Relaxed point defects in Mg4SnGe11Se24 (P2)

Each is one defect in a periodic cell, named by the atoms that it adds and removes. Nearby atoms may have rearranged, and its site needn't be the most stable one. Unless it was free, the lattice is the bulk crystal's, which may come from another functional.

One interstitial Sn atom (Ge22Mg8Se48Sn3, charge +1, atomic moments summing to 0.6 μB), loosely relaxed in r2SCAN+rVV10:
81
Lattice="12.972 0 -0.8377 1.7329 11.2684 -6.8819 -1.7329 11.2684 6.8819" pbc="T T T"
Se 13.134 12.219 -6.888
Se 9.279 11.902 -5.635
Se 6.087 10.528 -5.468
Se 9.446 8.038 -4.892
Se 2.952 13.735 -4.369
Ge 13.793 8.354 -4.292
Se 2.35 10.302 -4.29
Mg 13.787 12.475 -4.312
Ge 9.97 10.175 -4.135
Ge 11.062 15.899 -4.067
Mg 7.302 6.941 -3.882
Ge 7.31 13.802 -3.871
Ge 3.562 15.883 -3.698
Ge 4.638 10.192 -3.63
Se 12.254 10.304 -3.476
Se 11.678 13.756 -3.377
Se 5.731 4.774 -3.087
Se 5.83 15.825 -3.006
Se 5.157 8.054 -2.877
Se 11.758 6.384 -2.364
Se 11.735 17.527 -2.411
Se 8.519 10.523 -2.3
Se 5.35 11.913 -2.147
Se 1.987 16.372 -1.967
Se 1.931 5.072 -1.923
Se 8.582 14.371 -1.436
Se 8.616 3.161 -1.25
Se 7.944 6.585 -1.282
Se 7.987 17.791 -1.259
Se 2.083 8.862 -0.984
Sn 12.997 14.494 -1
Se 2.092 20.117 -1.011
Mg 12.9 10.035 -0.864
Se 1.478 12.201 -0.899
Mg 12.938 21.301 -0.854
Sn 12.907 3.25 -0.725
Ge 9.187 12.224 -0.735
Ge 10.212 6.73 -0.569
Ge 10.258 17.988 -0.588
Ge 9.096 0.957 -0.519
Mg 6.352 4.379 -0.51
Ge 6.452 19.774 -0.498
Ge 6.425 8.533 -0.409
Ge 3.788 12.243 -0.388
Ge 2.626 6.703 -0.306
Mg 6.532 15.592 -0.343
Ge 2.667 17.98 -0.303
Ge 3.69 0.98 -0.117
Se 11.448 12.253 -0.032
Se 10.772 8.867 0.143
Se 10.775 20.145 0.093
Se 4.253 14.445 0.345
Se 4.895 6.56 0.392
Se 4.943 17.837 0.406
Se 4.294 3.131 0.545
Se 7.598 11.638 0.95
Se 10.929 16.325 1.001
Se 10.885 5.092 1.062
Se 1.154 6.239 1.52
Se 4.319 10.725 1.507
Se 1.13 17.612 1.494
Se 7.706 7.929 2.041
Se 7.062 4.566 2.128
Se 7.153 15.932 2.271
Ge 12.033 8.314 2.592
Se 0.609 10.252 2.594
Mg 12.103 12.426 2.579
Se 1.36 13.769 2.586
Ge 8.264 10.09 2.691
Ge 9.441 16.066 2.813
Sn 4.306 13.367 2.857
Mg 5.576 6.738 3.008
Ge 1.738 16.029 3.191
Ge 2.861 10.013 3.329
Ge 7.159 13.443 3.284
Se 10.525 10.294 3.411
Se 9.931 13.838 3.453
Se 3.412 7.851 3.982
Se 6.755 10.75 4.477
Se 3.531 11.536 5.104
Se -0.292 12.247 6.044

One interstitial Sn atom (Ge22Mg8Se48Sn3, charge -1, atomic moments summing to 0.7 μB), loosely relaxed in r2SCAN+rVV10:
81
Lattice="12.972 0 -0.8377 1.7329 11.2684 -6.8819 -1.7329 11.2684 6.8819" pbc="T T T"
Se 13.239 12.183 -6.879
Se 9.354 11.809 -5.794
Se 6.176 10.434 -5.479
Se 9.468 8.021 -4.823
Ge 13.812 8.339 -4.442
Se 2.935 13.817 -4.383
Se 2.407 10.3 -4.318
Ge 10.019 10.19 -4.155
Ge 11.063 15.852 -4.082
Ge 7.358 13.782 -3.917
Mg 7.352 6.805 -3.794
Ge 4.689 10.045 -3.678
Ge 3.54 15.935 -3.627
Se 12.307 10.287 -3.505
Mg 0.878 12.503 -3.401
Se 11.644 13.69 -3.449
Se 5.844 15.766 -3.009
Se 5.132 7.893 -2.89
Se 11.682 17.527 -2.457
Se 11.772 6.308 -2.357
Se 8.56 10.525 -2.319
Se 5.374 11.863 -2.313
Se 2.024 16.38 -1.856
Se 1.992 5.006 -1.671
Se 8.636 14.38 -1.412
Se 8.808 3.168 -1.197
Se 7.917 6.57 -1.198
Se 7.969 17.792 -1.23
Se 2.213 20.248 -1.129
Se 2.092 8.846 -1.014
Mg 12.983 10.093 -0.897
Sn 12.876 14.599 -0.94
Sn 12.938 3.337 -0.824
Se 1.55 12.276 -0.803
Ge 9.197 12.215 -0.728
Ge 9.248 0.907 -0.62
Ge 10.211 6.691 -0.583
Ge 10.244 17.975 -0.587
Mg 6.464 4.255 -0.5
Ge 3.922 12.098 -0.443
Mg 6.561 15.576 -0.369
Ge 6.39 19.723 -0.369
Ge 2.603 18.119 -0.297
Ge 2.54 6.724 -0.187
Ge 6.335 8.564 -0.204
Ge 3.777 0.916 -0.119
Se 11.461 12.231 -0.044
Mg 0.052 21.289 -0.049
Se 10.829 8.85 0.083
Se 10.794 20.156 0.056
Se 4.376 14.311 0.282
Se 4.87 6.522 0.422
Se 4.872 17.785 0.502
Se 4.377 3.063 0.598
Se 7.615 11.776 1.002
Se 10.921 5.124 1.109
Se 10.998 16.39 1.061
Se 0.834 17.764 1.198
Se 4.445 10.472 1.377
Se 1.123 6.395 1.703
Se 7.063 4.579 2.123
Se 7.657 8.036 2.062
Se 7.24 15.972 2.228
Ge 12.115 8.366 2.455
Se 0.707 10.332 2.542
Mg 12.076 12.432 2.597
Sn 3.182 13.285 2.612
Se 0.748 14.332 2.646
Ge 8.27 10.217 2.697
Ge 9.521 15.917 2.853
Mg 5.558 6.699 3.025
Ge 3.002 9.929 3.269
Ge 1.842 16.626 3.284
Se 10.548 10.28 3.39
Ge 6.313 13.876 3.354
Se 9.94 13.719 3.487
Se 4.312 15.461 3.789
Se 3.436 7.777 4.08
Se 6.798 10.635 4.543
Se 3.583 11.581 5.052
Se -0.21 12.277 6.066

One interstitial Sn atom (Ge22Mg8Se48Sn3, charge -3, atomic moments summing to 0.7 μB), relaxed in r2SCAN+rVV10:
81
Lattice="12.972 0 -0.8377 1.7329 11.2684 -6.8819 -1.7329 11.2684 6.8819" pbc="T T T"
Se 13.17 12.118 -6.873
Se 6.299 10.294 -6.023
Se 9.369 11.963 -5.767
Se 9.286 8.231 -4.923
Ge 13.223 7.915 -4.557
Se 2.549 10.246 -4.254
Se 3.034 13.636 -4.348
Ge 9.954 10.313 -4.121
Ge 11.137 15.609 -3.98
Ge 4.994 11.007 -3.899
Mg 7.32 6.862 -3.764
Ge 7.392 13.905 -3.809
Se 12.289 10.13 -3.555
Ge 3.559 15.786 -3.641
Mg 0.868 12.337 -3.426
Se 11.609 13.442 -3.286
Sn 3.073 7.781 -3.24
Se 5.822 4.707 -2.978
Se 5.619 8.689 -3.003
Se 5.854 15.917 -3.047
Se 11.725 6.631 -2.941
Se 11.78 17.385 -2.496
Se 8.484 10.684 -2.291
Se 2.143 16.223 -1.831
Se 5.535 12.132 -1.59
Se 2.006 4.723 -1.423
Se 8.692 3.249 -1.319
Se 8.635 14.517 -1.297
Se 7.988 17.813 -1.242
Se 2.127 20.167 -1.183
Se 7.96 6.683 -1.138
Mg 12.87 10.001 -0.905
Se 1.597 12.187 -0.822
Ge 9.177 1.068 -0.66
Sn 12.896 3.222 -0.709
Ge 10.398 6.32 -0.689
Se 2.149 8.766 -0.728
Ge 9.144 12.331 -0.656
Ge 10.261 17.781 -0.749
Ge 3.961 0.926 -0.374
Mg 6.506 4.449 -0.427
Mg 6.397 15.641 -0.407
Ge 2.737 18.071 -0.43
Ge 6.388 20.127 -0.417
Ge 6.549 8.632 -0.25
Ge 3.856 12.454 -0.058
Ge 2.574 6.563 -0.041
Se 10.881 8.627 0.027
Se 10.778 19.962 0.041
Se 11.391 12.145 0.054
Sn 0.022 14.372 0.068
Mg 0.114 21.269 0.08
Se 4.925 6.584 0.426
Se 4.984 17.989 0.363
Se 4.513 2.997 0.587
Se 4.217 14.627 0.748
Se 11.011 16.211 0.919
Se 7.596 11.846 1.106
Se 1.093 17.506 1.12
Se 11.051 4.924 1.385
Se 4.447 10.675 1.438
Se 1.11 6.283 1.793
Se 7.756 8.107 2.131
Se 7.139 4.599 2.203
Se 7.166 16.013 2.162
Ge 12.043 8.282 2.394
Se 0.626 10.308 2.524
Se 1.127 13.815 2.602
Mg 12.076 12.446 2.683
Ge 9.496 15.925 2.729
Ge 8.3 10.296 2.807
Mg 5.629 6.882 3.043
Ge 5.611 14.072 3.03
Ge 2.928 10.255 3.185
Ge 1.654 16.045 3.346
Se 10.583 10.247 3.474
Se 9.951 13.788 3.538
Se 3.494 8.14 3.959
Se 3.571 12.096 4.57
Se 6.815 10.626 4.653
Se -0.147 12.253 6.094

One interstitial Ge atom (Ge23Mg8Se48Sn2, charge +2), relaxed in r2SCAN+rVV10:
81
Lattice="12.972 0 -0.8377 1.7329 11.2684 -6.8819 -1.7329 11.2684 6.8819" pbc="T T T"
Se 13.25 12.267 -6.889
Se 9.414 11.658 -5.927
Se 6.194 10.762 -5.329
Se 9.508 7.99 -4.812
Se 2.42 10.295 -4.287
Se 3.188 13.798 -4.3
Ge 10.107 10.133 -4.183
Ge 5.93 13.55 -4.087
Ge 11.203 16.054 -4.04
Mg 7.377 6.801 -3.864
Ge 8.831 13.498 -3.651
Ge 3.534 16.069 -3.69
Ge 4.667 10.151 -3.553
Ge 0.9 8.325 -3.439
Se 12.346 10.294 -3.442
Mg 0.898 12.428 -3.446
Se 11.579 13.786 -3.427
Se 5.813 16.006 -3.117
Se 5.886 4.619 -2.975
Se 5.253 8.004 -2.914
Se 11.801 6.254 -2.383
Se 8.584 10.796 -2.415
Se 11.827 17.625 -2.338
Se 2.068 5.117 -1.949
Se 2.014 16.344 -1.904
Se 5.347 11.677 -1.805
Se 8.663 3.156 -1.39
Se 8.686 14.442 -1.273
Se 8.009 17.865 -1.258
Se 8.054 6.574 -1.245
Se 2.187 8.884 -1.002
Se 2.164 20.142 -0.96
Mg 12.969 21.291 -0.853
Se 1.514 12.264 -0.84
Ge 9.267 1.001 -0.731
Ge 10.325 6.715 -0.558
Ge 9.215 12.259 -0.552
Mg 6.42 15.641 -0.513
Ge 10.279 18.004 -0.55
Ge 6.53 8.559 -0.446
Ge 6.489 19.821 -0.409
Ge 3.811 0.976 -0.277
Mg 6.609 4.383 -0.328
Ge 2.744 6.741 -0.299
Ge 2.701 17.987 -0.285
Sn 0.054 3.25 -0.151
Ge 3.764 12.264 -0.111
Mg 0.055 10.026 0.007
Se 11.485 12.213 0.013
Se 10.863 8.873 0.112
Sn 0.002 14.515 0.134
Se 10.839 20.147 0.153
Se 4.328 3.182 0.409
Se 5.013 6.605 0.41
Se 4.972 17.838 0.398
Se 4.36 14.423 0.547
Se 10.997 5.068 1.059
Se 7.64 11.842 1.145
Se 10.951 16.376 1.095
Se 1.188 6.366 1.485
Se 4.434 10.601 1.486
Se 1.224 17.525 1.537
Se 7.801 8.054 2.02
Se 7.136 15.881 2.132
Se 7.197 4.728 2.267
Se 1.303 13.736 2.525
Se 0.682 10.309 2.614
Ge 8.337 10.196 2.742
Ge 9.398 15.896 2.843
Mg 5.653 6.969 3.016
Ge 5.643 13.905 3.022
Ge 1.893 15.896 3.191
Ge 2.953 10.203 3.297
Ge -0.844 8.35 3.439
Se 10.608 10.312 3.424
Mg -0.837 12.491 3.439
Se 9.991 13.737 3.512
Se 3.5 8.058 4.011
Se 6.857 10.609 4.55
Se 3.654 11.844 4.901
Se -0.19 12.211 6.028

One interstitial Ge atom (Ge23Mg8Se48Sn2, charge +4), loosely relaxed in r2SCAN+rVV10:
81
Lattice="12.972 0 -0.8377 1.7329 11.2684 -6.8819 -1.7329 11.2684 6.8819" pbc="T T T"
Se 13.154 12.194 -6.923
Se 9.363 11.838 -5.739
Se 6.217 10.541 -5.392
Se 9.565 8.017 -4.82
Se 2.417 10.293 -4.283
Mg 13.841 12.449 -4.296
Se 3.084 13.697 -4.293
Ge 10.057 10.185 -4.13
Ge 11.122 15.831 -4.016
Mg 7.355 6.963 -3.887
Ge 4.699 10.211 -3.576
Ge 7.467 13.884 -3.607
Se 12.334 10.31 -3.457
Ge 3.665 15.858 -3.546
Ge 0.894 8.35 -3.448
Se 11.709 13.685 -3.401
Se 5.909 4.627 -3.044
Se 5.94 15.957 -3.006
Se 5.229 8.059 -2.863
Se 8.51 10.638 -2.365
Se 11.797 17.534 -2.434
Se 11.776 5.987 -2.268
Se 2.05 5.165 -1.999
Se 5.368 11.861 -1.953
Se 2.062 16.355 -1.898
Se 8.656 14.412 -1.374
Se 8.791 3.113 -1.301
Se 8.008 6.611 -1.271
Se 8.039 17.86 -1.266
Sn 11.532 3.454 -1.028
Se 2.173 8.898 -0.958
Se 2.174 20.119 -1.016
Se 1.584 12.239 -0.861
Ge 9.117 0.839 -0.663
Ge 9.201 12.211 -0.686
Ge 10.234 6.828 -0.56
Ge 10.307 18.014 -0.631
Ge 6.513 19.825 -0.458
Mg 6.463 4.467 -0.422
Ge 6.521 8.626 -0.447
Mg 6.508 15.658 -0.425
Ge 2.791 6.772 -0.332
Ge 3.851 0.854 -0.179
Ge 3.839 12.218 -0.165
Ge 2.729 17.985 -0.249
Mg 0.043 10.108 -0.004
Se 11.456 12.244 0.014
Sn 0.037 14.465 -0.012
Mg 0.054 21.232 -0.005
Se 10.851 8.938 0.08
Se 10.877 20.139 0.144
Ge 1.491 3.366 0.246
Se 5.019 6.632 0.411
Se 4.999 17.87 0.4
Se 4.116 3.133 0.475
Se 4.373 14.415 0.53
Se 10.993 16.39 1.023
Se 7.683 11.86 1.117
Se 11.004 5.239 1.164
Se 1.283 5.952 1.395
Se 4.503 10.623 1.5
Se 1.246 17.552 1.571
Se 7.819 8.046 2.007
Se 7.114 4.616 2.19
Se 7.086 15.953 2.155
Se 1.325 13.697 2.522
Se 0.707 10.303 2.613
Ge 9.371 15.889 2.641
Ge 8.336 10.193 2.731
Ge 5.547 13.887 2.78
Mg 5.691 6.949 3.024
Ge 1.9 15.848 3.156
Ge 2.986 10.214 3.295
Se 10.615 10.313 3.444
Se 9.947 13.719 3.385
Ge -0.831 8.363 3.473
Mg -0.779 12.465 3.465
Se 3.505 8.045 3.984
Se 6.784 10.54 4.523
Se 3.646 11.871 4.917
Se -0.168 12.223 6.102

One interstitial Ge atom (Ge23Mg8Se48Sn2, charge -2), relaxed in r2SCAN+rVV10:
81
Lattice="12.972 0 -0.8377 1.7329 11.2684 -6.8819 -1.7329 11.2684 6.8819" pbc="T T T"
Se 13.252 12.208 -6.837
Se 9.345 11.851 -5.745
Se 6.168 10.328 -5.611
Se 9.45 8.041 -4.767
Se 2.864 13.896 -4.409
Se 2.459 10.347 -4.272
Ge 10.022 10.208 -4.126
Ge 11.062 15.925 -4.074
Ge 7.354 13.657 -3.924
Mg 7.322 6.831 -3.74
Ge 4.808 10.199 -3.692
Ge 3.553 15.968 -3.607
Ge 0.915 8.386 -3.534
Se 12.305 10.317 -3.479
Se 11.639 13.761 -3.454
Mg 0.876 12.518 -3.358
Se 5.849 15.757 -3.001
Se 5.173 8.05 -2.833
Se 5.4 12.214 -2.624
Se 11.692 17.591 -2.441
Se 11.77 6.352 -2.34
Se 8.572 10.576 -2.291
Se 2.035 16.404 -1.833
Se 1.968 4.998 -1.674
Se 8.595 14.391 -1.363
Se 7.986 17.787 -1.179
Se 8.832 3.181 -1.135
Se 7.921 6.637 -1.148
Se 2.154 20.242 -1.105
Se 2.115 8.89 -0.969
Sn 12.949 14.539 -0.976
Sn 12.89 3.393 -0.807
Se 1.518 12.329 -0.811
Ge 9.167 12.248 -0.655
Ge 9.261 0.91 -0.563
Ge 10.218 6.753 -0.561
Ge 10.273 17.989 -0.558
Mg 6.497 4.297 -0.462
Ge 3.993 11.891 -0.523
Mg 6.497 15.565 -0.322
Ge 6.427 19.728 -0.327
Ge 2.54 6.735 -0.204
Ge 2.605 18.125 -0.246
Ge 3.775 0.882 -0.138
Ge 6.291 8.609 -0.087
Mg 0.026 10.191 -0.04
Se 11.44 12.273 0.002
Mg 0.037 21.334 0.003
Se 10.83 8.915 0.084
Se 10.798 20.166 0.1
Se 4.367 14.216 0.275
Se 4.856 6.519 0.447
Se 4.883 17.806 0.545
Se 4.415 3.007 0.615
Se 7.551 11.769 1.038
Se 10.939 5.191 1.128
Se 11.026 16.375 1.056
Se 0.859 17.765 1.267
Se 1.154 6.423 1.707
Se 4.466 10.468 1.713
Se 7.671 8.028 2.126
Se 7.08 4.651 2.151
Se 7.266 16.002 2.264
Ge 12.071 8.399 2.507
Ge 3.514 13.412 2.542
Se 0.709 10.316 2.596
Se 1.058 14.202 2.579
Ge 8.247 10.224 2.74
Ge 9.551 15.958 2.853
Mg 5.535 6.718 3.078
Ge 1.851 16.532 3.299
Ge 2.97 9.949 3.404
Se 10.531 10.341 3.423
Se 9.994 13.75 3.448
Ge 6.345 13.913 3.411
Mg -0.779 12.494 3.454
Se 4.37 15.514 3.797
Se 3.396 7.791 4.172
Se 6.783 10.689 4.577
Se 3.555 11.68 5.002
Se -0.225 12.316 6.094

One interstitial Ge atom (Ge23Mg8Se48Sn2, charge -4), loosely relaxed in r2SCAN+rVV10:
81
Lattice="12.972 0 -0.8377 1.7329 11.2684 -6.8819 -1.7329 11.2684 6.8819" pbc="T T T"
Se 13.181 12.275 -6.974
Se 9.333 12.004 -5.841
Se 6.082 10.454 -5.697
Se 9.352 8.15 -4.946
Ge 13.499 8.306 -4.703
Se 2.267 10.025 -4.403
Mg 13.835 12.212 -4.398
Ge 9.885 10.295 -4.238
Se 3.011 13.646 -4.25
Ge 11.13 15.85 -4.133
Mg 7.361 6.8 -3.883
Se 12.132 10.234 -3.571
Se 11.751 13.678 -3.476
Ge 3.416 15.817 -3.463
Ge 4.672 10.561 -3.314
Ge 7.089 13.71 -3.339
Se 5.778 15.958 -3.008
Se 5.823 4.617 -2.878
Se 5.445 8.206 -2.884
Se 8.41 10.728 -2.405
Se 11.86 17.421 -2.428
Se 1.971 4.861 -2.254
Se 11.915 6.295 -2.29
Se 5.8 12.357 -1.557
Se 8.722 14.48 -1.38
Se 2.174 15.867 -1.438
Se 8.645 3.301 -1.271
Se 8.053 6.559 -1.267
Se 7.988 17.972 -1.313
Ge 3.22 10.081 -1.078
Se 2.031 19.904 -1.093
Se 1.396 11.723 -1.035
Mg 12.792 9.908 -0.926
Sn 12.566 14.573 -0.907
Mg 12.959 21.352 -0.901
Se 1.714 8.207 -0.827
Ge 9.174 1.099 -0.722
Ge 10.236 17.875 -0.734
Ge 10.307 6.681 -0.557
Ge 6.538 8.579 -0.595
Ge 9.076 12.266 -0.645
Mg 6.654 15.887 -0.443
Ge 3.964 0.996 -0.272
Mg 6.446 4.452 -0.257
Ge 3.766 13.118 -0.339
Ge 6.176 20.373 -0.297
Sn 0.223 3.153 -0.152
Ge 2.712 17.859 -0.188
Se 11.361 12.181 -0.055
Se 10.746 20.084 -0.118
Ge 2.629 5.979 0.061
Se 10.714 8.853 0.108
Se 5.017 18.139 0.35
Se 5 6.738 0.397
Se 4.326 3.13 0.547
Se 4.674 14.966 0.887
Se 10.966 16.403 1.046
Se 10.989 5.041 1.061
Se 4.277 10.83 1.167
Se 7.649 11.928 1.225
Se 1.359 17.566 1.711
Se 1.393 13.576 2.086
Se 7.879 8.103 2.187
Se 7.269 15.969 2.213
Se 7.14 4.674 2.269
Se 1.145 6.508 2.251
Se 0.632 10.156 2.559
Ge 8.362 10.269 2.81
Mg 5.704 6.93 2.95
Ge 9.523 15.947 2.941
Ge 2.97 10.276 3.097
Ge 5.704 14.044 3.08
Ge 1.88 15.647 3.075
Se 10.635 10.38 3.41
Mg -0.721 12.444 3.351
Ge -0.787 8.092 3.457
Se 10.083 13.732 3.467
Se 3.656 8.271 4.021
Se 6.791 10.714 4.547
Se 3.572 12.042 4.631
Se -0.076 12.16 5.95

One interstitial Ge atom (Ge23Mg8Se48Sn2, charge +3, atomic moments summing to 0.7 μB), relaxed in r2SCAN+rVV10:
81
Lattice="12.972 0 -0.8377 1.7329 11.2684 -6.8819 -1.7329 11.2684 6.8819" pbc="T T T"
Se 13.246 12.266 -6.883
Se 9.4 11.701 -5.896
Se 6.189 10.848 -5.291
Se 9.513 7.996 -4.816
Se 2.412 10.282 -4.292
Se 3.232 13.774 -4.296
Ge 10.116 10.133 -4.188
Ge 5.924 13.536 -4.112
Ge 11.197 16.045 -4.041
Mg 7.377 6.812 -3.864
Ge 3.548 16.055 -3.693
Ge 8.833 13.51 -3.622
Ge 4.648 10.143 -3.55
Ge 0.895 8.308 -3.443
Se 12.347 10.283 -3.438
Mg 0.895 12.401 -3.445
Se 11.529 13.767 -3.432
Se 5.833 15.969 -3.117
Se 5.883 4.628 -2.983
Se 5.247 8.006 -2.908
Se 8.581 10.879 -2.452
Se 11.814 6.257 -2.383
Se 11.832 17.621 -2.35
Se 2.081 5.102 -1.94
Se 2.034 16.343 -1.903
Se 5.356 11.708 -1.837
Se 8.656 3.166 -1.39
Se 8.691 14.436 -1.269
Se 8.012 17.866 -1.259
Se 8.053 6.576 -1.246
Sn 13.008 3.257 -1
Se 2.185 8.874 -1.004
Se 2.175 20.144 -0.959
Mg 12.965 21.279 -0.856
Se 1.515 12.263 -0.844
Ge 9.26 1.017 -0.724
Ge 10.325 6.71 -0.567
Ge 10.286 17.996 -0.557
Ge 9.227 12.257 -0.516
Mg 6.431 15.656 -0.498
Ge 6.532 8.551 -0.426
Ge 6.494 19.82 -0.421
Ge 3.799 0.977 -0.318
Mg 6.595 4.392 -0.347
Ge 2.741 6.735 -0.291
Ge 2.702 17.985 -0.274
Ge 3.768 12.281 -0.122
Mg 0.06 10.012 0.009
Se 11.498 12.208 0.017
Se 10.851 8.873 0.109
Sn 0.018 14.521 0.151
Se 10.84 20.137 0.153
Se 4.328 3.171 0.411
Se 5.013 6.603 0.415
Se 4.975 17.845 0.4
Se 4.367 14.432 0.542
Se 10.991 5.066 1.061
Se 10.942 16.361 1.089
Se 7.635 11.824 1.157
Se 1.188 6.363 1.497
Se 4.444 10.599 1.46
Se 1.21 17.531 1.539
Se 7.802 8.045 2.022
Se 7.139 15.891 2.138
Se 7.182 4.698 2.265
Se 1.311 13.735 2.522
Se 0.683 10.313 2.607
Ge 8.339 10.187 2.769
Ge 9.399 15.899 2.85
Mg 5.651 6.976 3.019
Ge 5.641 13.914 3.02
Ge 1.891 15.9 3.184
Ge 2.957 10.188 3.268
Ge -0.841 8.366 3.438
Se 10.611 10.316 3.429
Mg -0.838 12.5 3.44
Se 9.982 13.735 3.515
Se 3.497 8.045 4.014
Se 6.848 10.606 4.573
Se 3.655 11.826 4.882
Se -0.204 12.206 6.025

One interstitial Ge atom (Ge23Mg8Se48Sn2, charge +1, atomic moments summing to 0.6 μB), loosely relaxed in r2SCAN+rVV10:
81
Lattice="12.972 0 -0.8377 1.7329 11.2684 -6.8819 -1.7329 11.2684 6.8819" pbc="T T T"
Se 13.225 12.251 -6.9
Se 9.398 11.674 -5.932
Se 6.186 10.751 -5.344
Se 9.5 8.011 -4.821
Se 2.416 10.317 -4.277
Se 2.996 13.826 -4.336
Ge 10.089 10.159 -4.179
Ge 6.081 13.495 -4.102
Ge 11.248 16.016 -4.039
Mg 7.38 6.799 -3.863
Ge 3.503 16.024 -3.693
Ge 4.672 10.159 -3.555
Ge 8.668 13.492 -3.626
Se 12.343 10.319 -3.454
Ge 0.892 8.341 -3.445
Mg 0.892 12.505 -3.446
Se 11.759 13.821 -3.391
Se 5.795 15.941 -3.131
Se 5.884 4.626 -2.985
Se 5.259 8.012 -2.905
Se 11.795 6.286 -2.414
Se 8.577 10.767 -2.392
Se 11.831 17.632 -2.35
Se 2.081 5.095 -1.929
Se 2.012 16.367 -1.889
Se 5.357 11.676 -1.8
Se 8.664 3.158 -1.396
Se 8.679 14.446 -1.269
Se 8.007 17.867 -1.251
Se 8.053 6.57 -1.242
Se 2.179 8.873 -0.993
Se 2.169 20.151 -0.959
Se 1.533 12.249 -0.829
Ge 9.25 0.996 -0.738
Ge 10.332 6.721 -0.576
Ge 9.209 12.257 -0.553
Ge 10.286 17.992 -0.56
Mg 6.414 15.643 -0.524
Ge 6.537 8.566 -0.446
Ge 6.488 19.833 -0.401
Ge 3.815 0.982 -0.285
Mg 6.61 4.376 -0.324
Ge 2.74 6.73 -0.286
Ge 2.696 17.995 -0.268
Sn 0.03 3.259 -0.074
Ge 3.775 12.26 -0.107
Mg 0.048 10.047 0.002
Se 11.486 12.232 0.01
Mg 0.006 21.313 -0.012
Se 10.858 8.881 0.106
Sn 0.026 14.527 0.063
Se 10.847 20.137 0.144
Se 4.344 3.176 0.42
Se 5.018 6.601 0.406
Se 4.974 17.84 0.398
Se 4.363 14.423 0.549
Se 11.015 5.094 1.044
Se 10.943 16.357 1.081
Se 7.639 11.837 1.154
Se 1.191 6.373 1.501
Se 4.45 10.593 1.484
Se 1.229 17.556 1.567
Se 7.794 8.04 2.029
Se 7.14 15.891 2.136
Se 7.227 4.67 2.278
Se 1.317 13.731 2.534
Se 0.691 10.319 2.614
Ge 8.329 10.185 2.747
Ge 9.405 15.889 2.846
Mg 5.652 6.892 3.018
Ge 5.645 13.917 3.019
Ge 1.886 15.89 3.19
Ge 2.968 10.183 3.29
Ge -0.841 8.367 3.434
Se 10.606 10.322 3.42
Mg -0.838 12.511 3.438
Se 9.977 13.73 3.503
Se 3.505 8.037 4.006
Se 6.844 10.598 4.549
Se 3.653 11.833 4.887
Se -0.194 12.23 6.03

One interstitial Se atom (Ge22Mg8Se49Sn2, charge +2), relaxed in r2SCAN+rVV10:
81
Lattice="12.972 0 -0.8377 1.7329 11.2684 -6.8819 -1.7329 11.2684 6.8819" pbc="T T T"
Se 13.047 12.302 -6.942
Se 9.356 11.891 -5.721
Se 6.136 10.622 -5.317
Se 9.547 8.053 -4.888
Se 2.955 13.73 -4.369
Ge 13.825 8.368 -4.285
Se 2.345 10.34 -4.288
Mg 13.799 12.501 -4.303
Ge 10.046 10.214 -4.163
Ge 11.107 15.926 -4.038
Mg 7.383 7.078 -3.893
Ge 7.307 13.896 -3.833
Ge 3.554 15.876 -3.705
Ge 4.604 10.256 -3.545
Se 12.311 10.329 -3.454
Se 11.713 13.777 -3.31
Se 5.755 5.016 -3.073
Se 5.83 15.888 -3.005
Se 5.194 8.115 -2.861
Se 11.735 6.308 -2.414
Se 11.81 17.549 -2.397
Se 8.58 10.612 -2.341
Se 5.317 11.91 -1.974
Se 1.972 5.121 -1.876
Se 2.087 16.32 -1.87
Se 8.131 2.96 -1.553
Se 8.645 14.42 -1.393
Se 7.982 6.639 -1.289
Se 8.044 17.833 -1.262
Sn 12.99 14.519 -0.967
Se 2.155 20.169 -0.979
Sn 12.93 3.253 -0.855
Se 2.133 8.906 -0.941
Mg 12.954 21.351 -0.856
Mg 12.941 10.036 -0.85
Se 1.548 12.245 -0.817
Ge 9.042 0.902 -0.711
Ge 9.268 12.275 -0.744
Ge 10.253 6.719 -0.592
Ge 10.318 17.975 -0.563
Mg 6.356 4.571 -0.394
Ge 6.493 8.596 -0.387
Mg 6.567 15.678 -0.392
Ge 6.542 19.779 -0.427
Ge 2.713 18.024 -0.283
Ge 2.629 6.75 -0.239
Ge 3.807 12.267 -0.196
Ge 3.718 1.013 0.003
Se 11.512 12.256 -0.001
Se 10.848 20.133 0.127
Se 10.837 8.839 0.158
Se 4.98 17.875 0.419
Se 4.904 6.668 0.456
Se 4.301 3.189 0.595
Se 4.495 14.373 0.599
Se 10.762 4.931 0.928
Se 7.69 11.598 0.919
Se 10.928 16.323 1.06
Se 4.5 10.709 1.544
Se 1.122 17.66 1.486
Se 1.131 6.279 1.566
Se 7.774 7.987 2.043
Se 7.094 4.613 2.193
Se 7.095 15.917 2.233
Ge 6.035 13.378 2.446
Se 0.66 10.326 2.598
Ge 8.358 10.134 2.727
Se 1.544 13.821 2.7
Ge 9.376 15.908 2.824
Mg 5.641 6.814 3.028
Ge 2.917 10.044 3.21
Ge 1.759 16.14 3.21
Se 10.614 10.325 3.417
Ge -0.842 8.34 3.457
Mg -0.804 12.576 3.454
Se 9.93 13.734 3.47
Se 3.475 7.938 3.961
Se 3.914 13.69 4.215
Se 6.791 10.507 4.507
Se 3.555 11.375 5.194
Se -0.226 12.252 6.065
